Relaxed point defects in Y4C5 (Pbam)

Each is one defect in a periodic cell, named by the atoms that it adds and removes. Nearby atoms may have rearranged, and its site needn't be the most stable one. Unless it was free, the lattice is the bulk crystal's, which may come from another functional.

B in place of one C atom (BC39Y32), relaxed in PBEsol:
72
Lattice="-6.5139 0 7.2519 0 0 -14.5037 0 -11.8736 0" pbc="T T T"
Y -1.549 -11.383 -12.691
C -0.888 -9.098 -12.691
C -0.775 -7.774 -12.691
Y -2.561 -8.276 -10.872
Y -0.689 -2.325 -10.894
Y -1.538 -11.373 -9.065
C -3.74 -10.005 -9.061
C -0.88 -9.074 -9.064
C -4.201 -8.758 -9.057
C -0.751 -7.748 -9.071
Y -1.718 -5.436 -9.069
C -2.377 -3.136 -9.067
C -2.511 -1.813 -9.071
Y -4.86 -0.519 -9.067
Y -5.813 -9.539 -7.255
Y -2.543 -8.271 -7.253
Y -0.702 -2.327 -7.256
C -6.42 -11.86 -7.248
C -3.342 -5.931 -7.25
Y -3.969 -3.595 -7.24
Y -1.526 -11.374 -5.439
C -3.682 -10.021 -5.439
C -0.867 -9.071 -5.439
C -4.196 -8.798 -5.439
C -0.758 -7.744 -5.439
Y -4.9 -6.508 -5.439
Y -1.721 -5.438 -5.439
B -6.07 -4.102 -5.439
C -2.363 -3.133 -5.439
C -5.538 -2.778 -5.439
C -2.485 -1.809 -5.439
Y -4.85 -0.502 -5.439
C -6.42 -11.86 -3.63
Y -5.813 -9.539 -3.623
Y -2.543 -8.271 -3.625
C -3.342 -5.931 -3.628
Y -3.969 -3.595 -3.638
Y -0.702 -2.327 -3.622
Y -1.538 -11.373 -1.813
C -3.74 -10.005 -1.817
C -0.88 -9.074 -1.813
C -4.201 -8.758 -1.821
C -0.751 -7.748 -1.807
Y -4.912 -6.457 -1.827
Y -1.718 -5.436 -1.808
C -6.029 -4.058 -1.805
C -2.377 -3.136 -1.811
C -5.569 -2.812 -1.807
C -2.511 -1.813 -1.807
Y -4.86 -0.519 -1.811
C -6.42 -11.863 -0.004
Y -5.806 -9.546 -0.004
Y -2.561 -8.276 -0.006
C -3.368 -5.939 -0.014
Y -3.963 -3.606 0.004
Y -0.689 -2.325 0.016
C -3.726 -10.009 1.813
C -4.203 -8.769 1.813
Y -4.924 -6.47 1.813
Y -1.771 -5.482 1.813
C -6.034 -4.07 1.813
C -2.367 -3.154 1.813
C -5.579 -2.821 1.813
C -2.526 -1.827 1.813
Y -4.863 -0.529 1.813
C -6.42 -11.863 3.63
Y -5.806 -9.546 3.63
C -3.368 -5.939 3.64
Y -3.963 -3.606 3.622
C -6.029 -4.058 5.431
C -5.569 -2.812 5.433
Y -4.912 -6.457 5.453
